Relaxed structures from a DFT study of the etch step (*N)2SiF2 + HF(g) + NH3(g) → (*N)SiF3 + *NH + NH3(g) (HF breaking the Si-N back bond, with NH3 as the proton's relay; once the site has reacted with 1 HF) on amorphous Si3N4 with 4.3 NH2 and 4.3 NH per nm²

They can include metastable forms, forms that only their symmetry keeps from distorting, and reference structures, such as a clean host or a free molecule. Many lattices were held, and may come from another functional. Learned potentials proposed many of the starting structures, and made any amorphous part.

A slab (3 F, 31 H, 46 N and 31 Si atoms), relaxed in r2SCAN+rVV10 with the first 39 atoms held:
111
Lattice="10.7284 0 0 0.5929 10.8538 0 0 0 25" pbc="T T F"
H 2.188 4.547 6
H 5.754 2.33 6.18
H 10.494 4.261 6.169
H 3.997 7.335 6.398
H 6.981 8.052 6.418
H 3.483 2.948 6.589
H 6.258 10.457 6.727
H 5.228 4.859 6.786
Si 1.007 4.577 6.898
H 1.956 8.568 7.009
H 10.335 1.802 7.179
N 3.734 6.919 7.282
Si 5.192 1.868 7.478
N 3.711 2.662 7.536
N 8.811 6.255 7.483
H 2.967 10.382 7.474
N 5.474 0.144 7.553
H 8.732 0.884 7.606
H 11.187 8.916 7.608
N 0.959 6.191 7.706
Si 7.428 7.49 7.714
N 8.138 0.096 7.828
Si 4.791 5.75 7.882
Si 2.231 7.385 7.867
N 10.335 8.554 8.019
N 1.193 3.546 8.275
Si 10.277 6.88 8.401
N 3.258 10.443 8.433
Si 10.619 2.415 8.501
N 6.178 6.616 8.522
Si 6.697 0.455 8.707
N 6.376 2.136 8.839
Si 2.889 3.427 8.774
Si 9.291 9.658 8.783
Si 8.696 4.95 8.914
N 7.897 8.588 8.904
N 9.094 3.269 8.985
N 3.942 4.813 9.137
N 2.371 7.853 9.543
Si 2.259 0.79 9.62
N 0.539 1.144 9.561
Si 3.497 9.258 9.628
Si 7.488 3.028 9.845
N 9.809 5.973 9.779
N 7.281 4.742 9.902
N 3.041 2.273 10.02
N 4.992 8.625 10.002
Si 6.65 8.92 10.047
Si 6.451 6.214 10.219
N 7.11 10.531 10.345
N 9.648 10.532 10.316
Si 3.974 5.114 10.814
N 3.434 10.556 10.802
Si 10.528 0.276 10.903
H 0.232 3.693 10.931
Si 1.984 7.097 11.128
N 7.071 7.596 11.101
N 5.049 6.299 11.255
N 2.386 5.387 11.402
Si 10.045 5.744 11.442
N 7.737 2.417 11.456
Si 8.431 10.338 11.515
Si 3.685 2.45 11.618
N 4.672 3.788 11.563
N 10.308 4.044 11.627
Si 4.711 7.959 11.625
N 0.964 9.694 11.612
N 0.395 7.056 11.737
N 3.047 8.034 12.148
N 4.753 1.254 12.205
N 10.51 1.394 12.255
Si 9.354 2.736 12.261
Si 4.378 10.712 12.264
H 5.155 3.981 12.442
Si 10.652 8.569 12.42
N 8.978 8.867 12.377
Si 6.436 1.751 12.562
N 8.783 6.044 12.554
Si 7.945 7.511 12.554
N 5.268 9.289 12.596
N 2.328 2.781 12.698
Si 2.141 9.404 12.843
N 7.391 0.375 12.912
Si 2.208 4.487 12.883
Si 1.286 1.477 13.242
H 8.576 5.305 13.22
N 2.341 0.029 13.29
H 5.81 9.143 13.443
H 7.89 10.659 13.742
N 6.161 2.854 13.83
F 0.989 4.922 13.821
N 9.016 3.25 13.881
F 3.402 4.977 13.854
N 0.878 8.798 13.874
N 7.031 7.647 14.025
H 6.875 3.479 14.17
H 6.35 6.918 14.212
H 9.886 3.502 14.344
H 8.555 2.556 14.459
H 5.391 2.71 14.478
H 1.018 8.059 14.551
N 0.803 1.812 14.873
H 7.603 7.767 14.852
H 10.706 1.282 15.137
H 1.559 1.52 15.49
F 4.022 2.299 15.836
H 1.485 3.708 15.974
H 2.569 4.938 16.003
H 3.38 3.033 16.105
N 2.331 4.05 16.431
H 2.134 4.201 17.414

A slab (3 F, 31 H, 46 N and 31 Si atoms), relaxed in r2SCAN+rVV10 with the first 39 atoms held:
111
Lattice="10.7284 0 0 0.5929 10.8538 0 0 0 25" pbc="T T F"
H 2.188 4.547 6
H 5.754 2.33 6.18
H 10.494 4.261 6.169
H 3.997 7.335 6.398
H 6.981 8.052 6.418
H 3.483 2.948 6.589
H 6.258 10.457 6.727
H 5.228 4.859 6.786
Si 1.007 4.577 6.898
H 1.956 8.568 7.009
H 10.335 1.802 7.179
N 3.734 6.919 7.282
Si 5.192 1.868 7.478
N 3.711 2.662 7.536
N 8.811 6.255 7.483
H 2.967 10.382 7.474
N 5.474 0.144 7.553
H 8.732 0.884 7.606
H 11.187 8.916 7.608
N 0.959 6.191 7.706
Si 7.428 7.49 7.714
N 8.138 0.096 7.828
Si 4.791 5.75 7.882
Si 2.231 7.385 7.867
N 10.335 8.554 8.019
N 1.193 3.546 8.275
Si 10.277 6.88 8.401
N 3.258 10.443 8.433
Si 10.619 2.415 8.501
N 6.178 6.616 8.522
Si 6.697 0.455 8.707
N 6.376 2.136 8.839
Si 2.889 3.427 8.774
Si 9.291 9.658 8.783
Si 8.696 4.95 8.914
N 7.897 8.588 8.904
N 9.094 3.269 8.985
N 3.942 4.813 9.137
N 2.371 7.853 9.543
Si 2.248 0.788 9.615
N 0.532 1.144 9.555
Si 3.471 9.251 9.624
Si 7.483 3.031 9.847
N 9.798 5.977 9.78
N 7.283 4.749 9.904
N 3.032 2.265 10.014
N 4.986 8.648 9.972
Si 6.633 8.939 10.002
Si 6.429 6.203 10.213
N 7.101 10.536 10.342
N 9.644 10.543 10.303
Si 3.947 5.086 10.832
N 3.391 10.543 10.805
Si 10.52 0.295 10.897
H 0.368 3.686 11.122
N 5.041 6.279 11.231
Si 2.043 7.017 11.154
N 6.958 7.656 11.151
Si 10.088 5.734 11.438
N 7.716 2.416 11.461
N 4.741 3.74 11.497
N 2.411 5.342 11.476
Si 8.433 10.31 11.485
Si 3.659 2.47 11.612
N 10.304 4.04 11.65
Si 4.817 7.963 11.595
N 0.958 9.706 11.587
N 0.419 7.066 11.677
N 4.713 1.234 12.186
N 3.106 8.038 12.178
N 10.488 1.394 12.26
Si 9.339 2.751 12.268
N 8.994 8.841 12.312
Si 4.318 10.71 12.265
H 5.164 4.009 12.379
Si 10.67 8.549 12.361
Si 6.391 1.721 12.511
N 8.785 6.044 12.529
Si 7.956 7.501 12.534
N 2.344 2.799 12.72
N 5.231 9.294 12.693
Si 2.122 9.416 12.809
H 6.193 9.616 12.796
N 7.226 0.25 12.871
H 8.588 5.276 13.172
N 2.306 0.029 13.306
Si 1.277 1.515 13.259
Si 2.343 4.468 13.311
F 3.794 5.194 13.613
F 1.06 5.362 13.707
H 7.679 0.091 13.76
N 0.875 8.765 13.84
N 6.183 2.712 13.9
N 8.944 3.279 13.87
H 3.715 7.513 13.852
H 6.722 3.551 14.048
N 7.077 7.53 14.074
H 5.257 2.773 14.3
H 8.352 2.662 14.415
H 9.822 3.362 14.386
H 7.01 8.479 14.434
H 5.281 7.32 14.486
H 1.006 7.967 14.451
N 0.691 1.89 14.821
H 7.627 7.006 14.751
N 4.261 7.415 14.757
F 2.419 3.967 14.935
H 3.937 6.579 15.24
H 0.144 1.166 15.267
H 4.14 8.261 15.308
H 1.365 2.3 15.453

A slab (3 F, 31 H, 46 N and 31 Si atoms), relaxed in r2SCAN+rVV10 with the first 39 atoms held:
111
Lattice="10.7284 0 0 0.5929 10.8538 0 0 0 25" pbc="T T F"
H 2.188 4.547 6
H 5.754 2.33 6.18
H 10.494 4.261 6.169
H 3.997 7.335 6.398
H 6.981 8.052 6.418
H 3.483 2.948 6.589
H 6.258 10.457 6.727
H 5.228 4.859 6.786
Si 1.007 4.577 6.898
H 1.956 8.568 7.009
H 10.335 1.802 7.179
N 3.734 6.919 7.282
Si 5.192 1.868 7.478
N 3.711 2.662 7.536
N 8.811 6.255 7.483
H 2.967 10.382 7.474
N 5.474 0.144 7.553
H 8.732 0.884 7.606
H 11.187 8.916 7.608
N 0.959 6.191 7.706
Si 7.428 7.49 7.714
N 8.138 0.096 7.828
Si 4.791 5.75 7.882
Si 2.231 7.385 7.867
N 10.335 8.554 8.019
N 1.193 3.546 8.275
Si 10.277 6.88 8.401
N 3.258 10.443 8.433
Si 10.619 2.415 8.501
N 6.178 6.616 8.522
Si 6.697 0.455 8.707
N 6.376 2.136 8.839
Si 2.889 3.427 8.774
Si 9.291 9.658 8.783
Si 8.696 4.95 8.914
N 7.897 8.588 8.904
N 9.094 3.269 8.985
N 3.942 4.813 9.137
N 2.371 7.853 9.543
Si 2.238 0.784 9.619
N 0.517 1.123 9.554
Si 3.453 9.244 9.62
Si 7.488 3.029 9.84
N 9.801 5.971 9.783
N 7.278 4.74 9.901
N 4.971 8.641 9.969
Si 6.622 8.925 9.993
N 2.984 2.277 10.058
Si 6.4 6.178 10.213
N 7.089 10.526 10.341
N 9.634 10.516 10.309
Si 3.85 5.105 10.83
N 3.37 10.537 10.813
Si 10.514 0.256 10.887
Si 2.002 6.991 11.099
N 6.944 7.634 11.135
N 2.283 5.365 11.223
H 0.473 3.711 11.268
N 5.021 6.249 11.253
Si 10.108 5.714 11.44
N 7.716 2.415 11.463
Si 8.416 10.287 11.485
N 4.63 3.772 11.579
Si 4.796 7.935 11.576
N 0.943 9.678 11.612
Si 3.622 2.457 11.656
N 10.33 4.025 11.69
N 0.398 7.054 11.733
N 4.699 1.218 12.196
N 3.09 7.987 12.167
N 10.47 1.351 12.261
Si 9.346 2.737 12.263
N 8.964 8.824 12.329
Si 4.313 10.674 12.263
H 5.076 4.063 12.437
Si 10.639 8.532 12.389
Si 6.384 1.708 12.505
N 8.772 6.016 12.513
Si 7.937 7.469 12.515
N 5.224 9.259 12.683
Si 2.117 9.323 12.814
H 6.189 9.573 12.773
N 7.221 0.242 12.864
N 2.336 2.604 12.891
H 8.532 5.239 13.125
Si 1.207 1.306 13.286
N 2.903 10.769 13.34
H 3.691 7.399 13.734
H 7.646 0.06 13.762
N 6.207 2.684 13.911
N 8.954 3.245 13.874
F 3.581 4.867 13.923
N 0.854 8.737 13.867
H 6.719 3.544 14.034
Si 2.392 3.807 14.057
N 7.05 7.478 14.055
F 1.111 4.688 14.339
H 5.311 2.692 14.377
H 9.796 3.497 14.383
H 5.28 7.232 14.395
H 6.967 8.425 14.419
H 8.372 2.652 14.453
H 0.966 7.935 14.476
N 4.251 7.322 14.65
H 7.611 6.963 14.732
N 0.626 1.648 14.866
H 10.409 1.346 15.053
H 3.933 6.517 15.18
H 4.128 8.193 15.16
F 2.807 3.221 15.492
H 1.233 1.399 15.635

A slab (3 F, 31 H, 46 N and 31 Si atoms), relaxed in r2SCAN+rVV10 with the first 39 atoms held:
111
Lattice="10.7284 0 0 0.5929 10.8538 0 0 0 25" pbc="T T F"
H 2.188 4.547 6
H 5.754 2.33 6.18
H 10.494 4.261 6.169
H 3.997 7.335 6.398
H 6.981 8.052 6.418
H 3.483 2.948 6.589
H 6.258 10.457 6.727
H 5.228 4.859 6.786
Si 1.007 4.577 6.898
H 1.956 8.568 7.009
H 10.335 1.802 7.179
N 3.734 6.919 7.282
Si 5.192 1.868 7.478
N 3.711 2.662 7.536
N 8.811 6.255 7.483
H 2.967 10.382 7.474
N 5.474 0.144 7.553
H 8.732 0.884 7.606
H 11.187 8.916 7.608
N 0.959 6.191 7.706
Si 7.428 7.49 7.714
N 8.138 0.096 7.828
Si 4.791 5.75 7.882
Si 2.231 7.385 7.867
N 10.335 8.554 8.019
N 1.193 3.546 8.275
Si 10.277 6.88 8.401
N 3.258 10.443 8.433
Si 10.619 2.415 8.501
N 6.178 6.616 8.522
Si 6.697 0.455 8.707
N 6.376 2.136 8.839
Si 2.889 3.427 8.774
Si 9.291 9.658 8.783
Si 8.696 4.95 8.914
N 7.897 8.588 8.904
N 9.094 3.269 8.985
N 3.942 4.813 9.137
N 2.371 7.853 9.543
Si 2.238 0.784 9.619
N 0.517 1.122 9.553
Si 3.452 9.245 9.62
Si 7.488 3.029 9.84
N 9.8 5.971 9.783
N 7.278 4.74 9.902
N 4.971 8.643 9.968
Si 6.622 8.926 9.992
N 2.984 2.278 10.058
Si 6.399 6.178 10.213
N 7.089 10.527 10.341
N 9.634 10.515 10.309
Si 3.848 5.105 10.83
N 3.37 10.537 10.813
Si 10.514 0.256 10.886
Si 2.002 6.991 11.098
N 6.939 7.636 11.137
N 2.28 5.365 11.218
H 0.48 3.714 11.278
N 5.019 6.248 11.252
Si 10.109 5.714 11.44
N 7.716 2.415 11.463
Si 8.416 10.287 11.485
N 4.625 3.773 11.583
Si 4.8 7.935 11.575
N 0.944 9.678 11.612
Si 3.619 2.457 11.658
N 10.332 4.026 11.693
N 0.399 7.055 11.732
N 4.699 1.218 12.195
N 3.091 7.986 12.165
N 10.468 1.35 12.26
Si 9.348 2.738 12.263
N 8.963 8.824 12.329
Si 4.313 10.674 12.264
H 5.07 4.065 12.441
Si 10.639 8.533 12.388
Si 6.384 1.707 12.504
N 8.772 6.016 12.511
Si 7.937 7.469 12.514
N 5.225 9.259 12.683
Si 2.118 9.321 12.814
H 6.19 9.575 12.772
N 7.22 0.241 12.864
N 2.333 2.598 12.893
H 8.53 5.239 13.122
Si 1.204 1.297 13.286
N 2.904 10.765 13.342
H 3.694 7.397 13.725
H 7.647 0.062 13.761
N 6.209 2.682 13.912
N 8.957 3.246 13.874
F 3.584 4.84 13.948
N 0.853 8.738 13.866
H 6.718 3.545 14.031
Si 2.398 3.774 14.084
N 7.049 7.476 14.054
H 5.316 2.686 14.382
H 9.795 3.513 14.382
F 1.122 4.657 14.384
H 5.285 7.228 14.388
H 6.966 8.422 14.419
H 8.374 2.659 14.458
H 0.961 7.941 14.482
N 4.254 7.305 14.641
H 7.608 6.959 14.73
N 0.625 1.633 14.867
H 10.394 1.373 15.044
H 3.939 6.484 15.148
H 4.119 8.162 15.172
F 2.828 3.171 15.506
H 1.217 1.35 15.635

A slab (3 F, 31 H, 46 N and 31 Si atoms), relaxed in r2SCAN+rVV10 with the first 39 atoms held:
111
Lattice="10.7284 0 0 0.5929 10.8538 0 0 0 25" pbc="T T F"
H 2.188 4.547 6
H 5.754 2.33 6.18
H 10.494 4.261 6.169
H 3.997 7.335 6.398
H 6.981 8.052 6.418
H 3.483 2.948 6.589
H 6.258 10.457 6.727
H 5.228 4.859 6.786
Si 1.007 4.577 6.898
H 1.956 8.568 7.009
H 10.335 1.802 7.179
N 3.734 6.919 7.282
Si 5.192 1.868 7.478
N 3.711 2.662 7.536
N 8.811 6.255 7.483
H 2.967 10.382 7.474
N 5.474 0.144 7.553
H 8.732 0.884 7.606
H 11.187 8.916 7.608
N 0.959 6.191 7.706
Si 7.428 7.49 7.714
N 8.138 0.096 7.828
Si 4.791 5.75 7.882
Si 2.231 7.385 7.867
N 10.335 8.554 8.019
N 1.193 3.546 8.275
Si 10.277 6.88 8.401
N 3.258 10.443 8.433
Si 10.619 2.415 8.501
N 6.178 6.616 8.522
Si 6.697 0.455 8.707
N 6.376 2.136 8.839
Si 2.889 3.427 8.774
Si 9.291 9.658 8.783
Si 8.696 4.95 8.914
N 7.897 8.588 8.904
N 9.094 3.269 8.985
N 3.942 4.813 9.137
N 2.371 7.853 9.543
N 0.52 1.118 9.55
Si 2.247 0.791 9.618
Si 3.446 9.249 9.625
Si 7.491 3.029 9.844
N 9.811 5.96 9.781
N 7.283 4.744 9.914
N 4.965 8.649 9.967
Si 6.617 8.93 9.987
N 2.995 2.281 10.056
Si 6.389 6.18 10.211
N 7.091 10.527 10.34
N 9.632 10.503 10.308
Si 3.844 5.102 10.832
N 3.363 10.544 10.821
Si 10.519 0.229 10.866
Si 1.994 6.988 11.092
N 6.924 7.642 11.135
N 2.275 5.367 11.204
N 5.012 6.252 11.253
H 0.516 3.728 11.361
Si 10.112 5.706 11.441
N 7.728 2.427 11.474
Si 8.413 10.28 11.487
N 4.645 3.782 11.594
Si 4.799 7.94 11.575
N 0.944 9.658 11.608
Si 3.626 2.469 11.665
N 10.335 4.02 11.718
N 0.391 7.046 11.746
N 4.708 1.216 12.192
N 10.468 1.317 12.247
N 3.085 7.983 12.155
Si 9.369 2.713 12.28
N 8.96 8.814 12.329
Si 4.309 10.678 12.275
Si 10.633 8.526 12.392
Si 6.39 1.707 12.508
H 4.94 4.099 12.508
N 8.77 6.016 12.517
Si 7.918 7.477 12.514
N 5.216 9.259 12.689
H 8.215 5.202 12.753
Si 2.113 9.297 12.82
H 6.181 9.581 12.77
N 7.228 0.24 12.864
N 2.355 2.557 12.864
Si 1.236 1.28 13.181
N 2.883 10.74 13.355
H 3.593 7.23 13.621
H 7.656 0.061 13.761
N 6.275 2.667 13.943
H 6.549 3.639 13.897
N 0.842 8.734 13.869
N 9.105 3.072 13.957
N 6.999 7.429 14.017
H 9.339 4.026 14.209
F 3.724 4.239 14.25
H 5.128 6.933 14.325
H 6.667 8.339 14.323
H 5.395 2.602 14.44
H 8.257 2.764 14.423
Si 2.402 3.224 14.457
N 4.101 6.842 14.49
H 0.94 7.948 14.501
H 3.849 5.845 14.586
N 0.903 1.953 14.786
H 10.681 2.366 14.809
H 7.589 7.052 14.754
F 1.474 4.446 14.947
H 3.836 7.377 15.312
H 1.058 1.34 15.578
F 3.186 2.462 15.654

A slab (3 F, 31 H, 46 N and 31 Si atoms), relaxed in r2SCAN+rVV10 with the first 39 atoms held:
111
Lattice="10.7284 0 0 0.5929 10.8538 0 0 0 25" pbc="T T F"
H 2.188 4.547 6
H 5.754 2.33 6.18
H 10.494 4.261 6.169
H 3.997 7.335 6.398
H 6.981 8.052 6.418
H 3.483 2.948 6.589
H 6.258 10.457 6.727
H 5.228 4.859 6.786
Si 1.007 4.577 6.898
H 1.956 8.568 7.009
H 10.335 1.802 7.179
N 3.734 6.919 7.282
Si 5.192 1.868 7.478
N 3.711 2.662 7.536
N 8.811 6.255 7.483
H 2.967 10.382 7.474
N 5.474 0.144 7.553
H 8.732 0.884 7.606
H 11.187 8.916 7.608
N 0.959 6.191 7.706
Si 7.428 7.49 7.714
N 8.138 0.096 7.828
Si 4.791 5.75 7.882
Si 2.231 7.385 7.867
N 10.335 8.554 8.019
N 1.193 3.546 8.275
Si 10.277 6.88 8.401
N 3.258 10.443 8.433
Si 10.619 2.415 8.501
N 6.178 6.616 8.522
Si 6.697 0.455 8.707
N 6.376 2.136 8.839
Si 2.889 3.427 8.774
Si 9.291 9.658 8.783
Si 8.696 4.95 8.914
N 7.897 8.588 8.904
N 9.094 3.269 8.985
N 3.942 4.813 9.137
N 2.371 7.853 9.543
Si 2.252 0.802 9.625
N 0.521 1.128 9.565
Si 3.47 9.267 9.64
N 9.817 5.964 9.781
Si 7.487 3.029 9.852
N 7.288 4.752 9.922
N 4.969 8.64 9.995
Si 6.621 8.927 10.009
N 3.001 2.299 10.06
Si 6.411 6.21 10.215
N 7.105 10.526 10.335
N 9.645 10.494 10.313
Si 3.935 5.086 10.816
N 3.371 10.559 10.819
Si 10.53 0.216 10.895
N 2.313 5.43 11.138
Si 1.971 7.118 11.095
N 6.97 7.633 11.128
H 0.346 3.669 11.153
N 5.016 6.276 11.23
Si 10.045 5.727 11.44
N 7.722 2.423 11.473
Si 8.422 10.276 11.497
Si 4.758 7.942 11.634
N 0.947 9.626 11.625
Si 3.6 2.467 11.706
N 4.616 3.796 11.657
N 10.306 4.031 11.715
N 0.399 7.005 11.807
H 1.962 4.972 11.971
N 4.715 1.222 12.176
N 3.064 8.006 12.15
N 10.473 1.317 12.268
Si 9.349 2.681 12.295
N 8.961 8.804 12.344
Si 4.312 10.694 12.29
Si 10.626 8.525 12.446
Si 6.384 1.709 12.538
H 4.844 4.124 12.593
N 8.757 6.012 12.552
Si 7.889 7.483 12.563
H 8.119 5.227 12.655
N 5.213 9.272 12.691
N 2.323 2.634 12.841
H 6.176 9.561 12.84
N 7.259 0.258 12.864
Si 2.12 9.308 12.874
Si 1.273 1.341 13.205
N 2.883 10.763 13.347
H 0.531 4.443 13.473
H 8.135 10.814 13.786
N 0.83 8.765 13.901
N 6.261 2.662 13.959
N 9.11 3.061 13.971
H 6.538 3.632 13.96
N 6.939 7.372 13.973
H 9.014 4.059 14.139
H 1.646 5.513 14.081
H 6.168 7.981 14.201
F 3.666 4.386 14.278
N 1.15 4.642 14.271
H 8.32 2.605 14.425
H 5.382 2.561 14.463
Si 2.512 3.247 14.631
H 0.917 8.11 14.664
H 7.349 6.956 14.796
N 0.997 1.937 14.854
H 10.79 2.336 14.979
F 3.587 2.063 15.058
H 0.593 4.787 15.108
H 1.214 1.29 15.606
F 2.308 3.721 16.205

A slab (3 F, 31 H, 46 N and 31 Si atoms), relaxed in r2SCAN+rVV10 with the first 39 atoms held:
111
Lattice="10.7284 0 0 0.5929 10.8538 0 0 0 25" pbc="T T F"
H 2.188 4.547 6
H 5.754 2.33 6.18
H 10.494 4.261 6.169
H 3.997 7.335 6.398
H 6.981 8.052 6.418
H 3.483 2.948 6.589
H 6.258 10.457 6.727
H 5.228 4.859 6.786
Si 1.007 4.577 6.898
H 1.956 8.568 7.009
H 10.335 1.802 7.179
N 3.734 6.919 7.282
Si 5.192 1.868 7.478
N 3.711 2.662 7.536
N 8.811 6.255 7.483
H 2.967 10.382 7.474
N 5.474 0.144 7.553
H 8.732 0.884 7.606
H 11.187 8.916 7.608
N 0.959 6.191 7.706
Si 7.428 7.49 7.714
N 8.138 0.096 7.828
Si 4.791 5.75 7.882
Si 2.231 7.385 7.867
N 10.335 8.554 8.019
N 1.193 3.546 8.275
Si 10.277 6.88 8.401
N 3.258 10.443 8.433
Si 10.619 2.415 8.501
N 6.178 6.616 8.522
Si 6.697 0.455 8.707
N 6.376 2.136 8.839
Si 2.889 3.427 8.774
Si 9.291 9.658 8.783
Si 8.696 4.95 8.914
N 7.897 8.588 8.904
N 9.094 3.269 8.985
N 3.942 4.813 9.137
N 2.371 7.853 9.543
Si 2.245 0.796 9.618
N 0.522 1.118 9.551
Si 3.475 9.263 9.639
N 9.806 5.966 9.788
Si 7.49 3.028 9.851
N 7.277 4.741 9.896
N 4.975 8.637 10.006
Si 6.631 8.918 10.014
N 2.997 2.291 10.053
Si 6.431 6.202 10.22
N 7.103 10.524 10.343
N 9.646 10.491 10.312
Si 3.941 5.1 10.818
N 3.373 10.562 10.818
Si 10.531 0.214 10.885
Si 1.969 7.121 11.092
N 7.015 7.618 11.109
N 2.322 5.432 11.17
H 0.419 3.664 11.294
N 5.038 6.275 11.253
Si 10.049 5.706 11.45
N 7.723 2.41 11.467
Si 8.425 10.293 11.501
N 4.639 3.784 11.603
Si 4.75 7.941 11.638
N 0.947 9.633 11.636
Si 3.633 2.461 11.664
N 10.31 4.024 11.748
N 0.394 7.016 11.781
H 2.027 5.107 12.087
N 3.066 8.013 12.145
N 4.711 1.223 12.202
N 10.487 1.319 12.245
Si 9.346 2.692 12.311
Si 4.313 10.685 12.284
Si 10.621 8.521 12.444
N 8.953 8.835 12.371
Si 6.393 1.721 12.538
H 4.994 4.073 12.508
N 8.71 5.988 12.498
Si 7.916 7.478 12.553
N 5.219 9.27 12.692
N 2.342 2.604 12.825
H 6.187 9.563 12.794
N 7.274 0.283 12.876
Si 2.115 9.296 12.88
Si 1.249 1.309 13.194
H 8.79 5.517 13.396
N 2.887 10.761 13.355
H 8.108 10.791 13.792
N 6.194 2.72 13.913
N 0.836 8.736 13.906
N 9.083 2.916 13.998
F 3.48 4.554 14.042
H 6.756 3.539 14.085
N 7.108 7.45 14.076
H 6.601 6.59 14.26
H 6.501 8.218 14.333
H 8.367 2.356 14.445
H 5.312 2.747 14.404
Si 2.357 3.402 14.374
H 9.076 3.854 14.407
H 0.958 8.003 14.592
N 0.953 1.988 14.795
F 1.238 4.5 14.768
H 10.716 2.354 14.855
H 10.208 5.677 15.412
H 8.757 6.473 15.4
N 9.205 5.567 15.535
H 1.183 1.397 15.585
F 3.216 2.785 15.594
H 9.058 5.296 16.502

A slab (3 F, 31 H, 46 N and 31 Si atoms), relaxed in r2SCAN+rVV10 with the first 39 atoms held:
111
Lattice="10.7284 0 0 0.5929 10.8538 0 0 0 25" pbc="T T F"
H 2.188 4.547 6
H 5.754 2.33 6.18
H 10.494 4.261 6.169
H 3.997 7.335 6.398
H 6.981 8.052 6.418
H 3.483 2.948 6.589
H 6.258 10.457 6.727
H 5.228 4.859 6.786
Si 1.007 4.577 6.898
H 1.956 8.568 7.009
H 10.335 1.802 7.179
N 3.734 6.919 7.282
Si 5.192 1.868 7.478
N 3.711 2.662 7.536
N 8.811 6.255 7.483
H 2.967 10.382 7.474
N 5.474 0.144 7.553
H 8.732 0.884 7.606
H 11.187 8.916 7.608
N 0.959 6.191 7.706
Si 7.428 7.49 7.714
N 8.138 0.096 7.828
Si 4.791 5.75 7.882
Si 2.231 7.385 7.867
N 10.335 8.554 8.019
N 1.193 3.546 8.275
Si 10.277 6.88 8.401
N 3.258 10.443 8.433
Si 10.619 2.415 8.501
N 6.178 6.616 8.522
Si 6.697 0.455 8.707
N 6.376 2.136 8.839
Si 2.889 3.427 8.774
Si 9.291 9.658 8.783
Si 8.696 4.95 8.914
N 7.897 8.588 8.904
N 9.094 3.269 8.985
N 3.942 4.813 9.137
N 2.371 7.853 9.543
Si 2.25 0.793 9.612
N 0.534 1.151 9.568
Si 3.48 9.258 9.638
N 9.802 5.981 9.782
Si 7.482 3.031 9.854
N 7.283 4.751 9.908
N 3.045 2.269 10.012
N 4.986 8.646 9.998
Si 6.636 8.934 10.016
Si 6.437 6.218 10.223
N 7.109 10.534 10.34
N 9.651 10.534 10.304
Si 3.975 5.095 10.815
N 3.393 10.561 10.805
Si 10.524 0.276 10.91
H 0.229 3.681 10.938
Si 2.024 7.092 11.139
N 5.036 6.287 11.235
N 6.973 7.651 11.151
N 2.403 5.38 11.418
Si 10.062 5.744 11.445
N 7.716 2.415 11.468
Si 8.44 10.297 11.493
Si 3.676 2.444 11.613
N 4.693 3.765 11.555
N 10.294 4.039 11.619
Si 4.793 7.96 11.639
N 0.956 9.688 11.612
N 0.428 7.043 11.732
N 3.093 8.058 12.142
N 4.727 1.227 12.197
N 10.484 1.385 12.271
Si 9.338 2.746 12.272
N 8.986 8.825 12.314
Si 4.323 10.704 12.263
H 5.128 4.001 12.444
Si 10.656 8.544 12.406
Si 6.41 1.72 12.552
N 8.8 6.054 12.557
Si 7.925 7.493 12.578
N 2.32 2.781 12.677
N 5.226 9.297 12.713
Si 2.128 9.385 12.841
H 6.191 9.593 12.847
N 7.271 0.266 12.874
Si 2.222 4.488 12.913
H 8.541 5.269 13.153
N 2.304 0.023 13.307
Si 1.263 1.507 13.252
F 0.994 4.944 13.808
H 8.15 10.798 13.787
N 6.175 2.74 13.891
N 8.979 3.285 13.871
F 3.436 4.937 13.857
N 0.873 8.77 13.87
N 7.019 7.47 14.02
H 6.765 3.526 14.112
H 6.142 7.937 14.183
H 5.319 2.705 14.439
H 8.422 2.659 14.442
H 9.854 3.451 14.367
H 1.013 8.011 14.526
N 0.81 1.966 14.835
H 7.3 6.869 14.778
H 3.74 10.582 15.154
H 0.172 1.359 15.333
H 1.599 2.22 15.424
F 3.793 2.397 15.722
H 5.231 10.287 15.792
H 3.838 1.392 15.882
N 4.356 10.773 15.954
H 3.936 10.391 16.793
